Relaxed structures: Fm-3m TaC(100) on Fm-3m SrSe(100)

2 cells of TaC(100) on 1 of SrSe(100), with [010] along [011]; the film is strained by −0.8% and −0.8% in the plane and +0.4% along its normal. The learned potential PET-MAD placed the film on the substrate, for up to three pairs of terminations. DFT then relaxed up to 6 Å on each side of the interface, with the rest of the substrate held and the rest of the film rigid, and the same atoms of each slab alone.

The interface (12 C, 6 Se, 6 Sr and 12 Ta atoms), relaxed in r2SCAN+rVV10:
36
Lattice="4.4203 0 0 0 4.4203 0 0 0 43.2" pbc="T T F"
Se 0.001 0.004 6.675
Sr 2.212 2.214 6.756
Sr 0.005 0.005 9.794
Se 2.211 2.214 9.819
Se 0 0 12.93
Sr 2.21 2.21 12.93
Sr 0 0 16.056
Se 2.21 2.21 16.056
Se 4.418 0.003 19.162
Sr 2.208 2.213 19.185
Sr 4.419 4.417 22.231
Se 2.206 2.217 22.295
C 2.193 0.049 25.238
C 4.404 2.261 25.238
Ta 2.194 2.259 25.323
Ta 4.404 0.052 25.482
C 4.404 0.051 27.522
C 2.194 2.261 27.492
Ta 2.193 0.05 27.563
Ta 4.404 2.262 27.563
Ta 4.405 0.049 29.734
Ta 2.192 2.262 29.717
C 2.194 0.051 29.788
C 4.404 2.26 29.788
Ta 2.194 0.051 32.005
C 4.404 0.051 32.005
C 2.194 2.261 32.005
Ta 4.404 2.261 32.005
Ta 4.403 0.051 34.182
Ta 2.193 2.261 34.182
C 2.191 0.051 34.258
C 4.402 2.261 34.258
Ta 2.197 0.055 36.321
Ta 4.407 2.265 36.321
C 4.407 0.053 36.551
C 2.197 2.263 36.551

The strained slab of Fm-3m TaC(100) alone (12 C and 12 Ta atoms), relaxed in r2SCAN+rVV10:
24
Lattice="4.4203 0 0 0 4.4203 0 0 0 25.6" pbc="T T F"
C 2.196 0.053 7.139
C 4.406 2.264 7.139
Ta 4.406 0.053 7.334
Ta 2.196 2.264 7.334
C 4.406 0.054 9.411
C 2.196 2.264 9.411
Ta 2.196 0.053 9.475
Ta 4.406 2.264 9.475
Ta 4.407 0.054 11.631
Ta 2.197 2.264 11.631
C 2.196 0.054 11.693
C 4.407 2.264 11.693
Ta 2.196 0.054 13.914
C 4.406 0.054 13.914
C 2.196 2.264 13.914
Ta 4.406 2.264 13.914
Ta 4.405 0.054 16.09
Ta 2.195 2.264 16.09
C 2.194 0.054 16.166
C 4.404 2.264 16.166
Ta 2.199 0.057 18.229
Ta 4.409 2.267 18.229
C 4.409 0.056 18.459
C 2.199 2.266 18.459
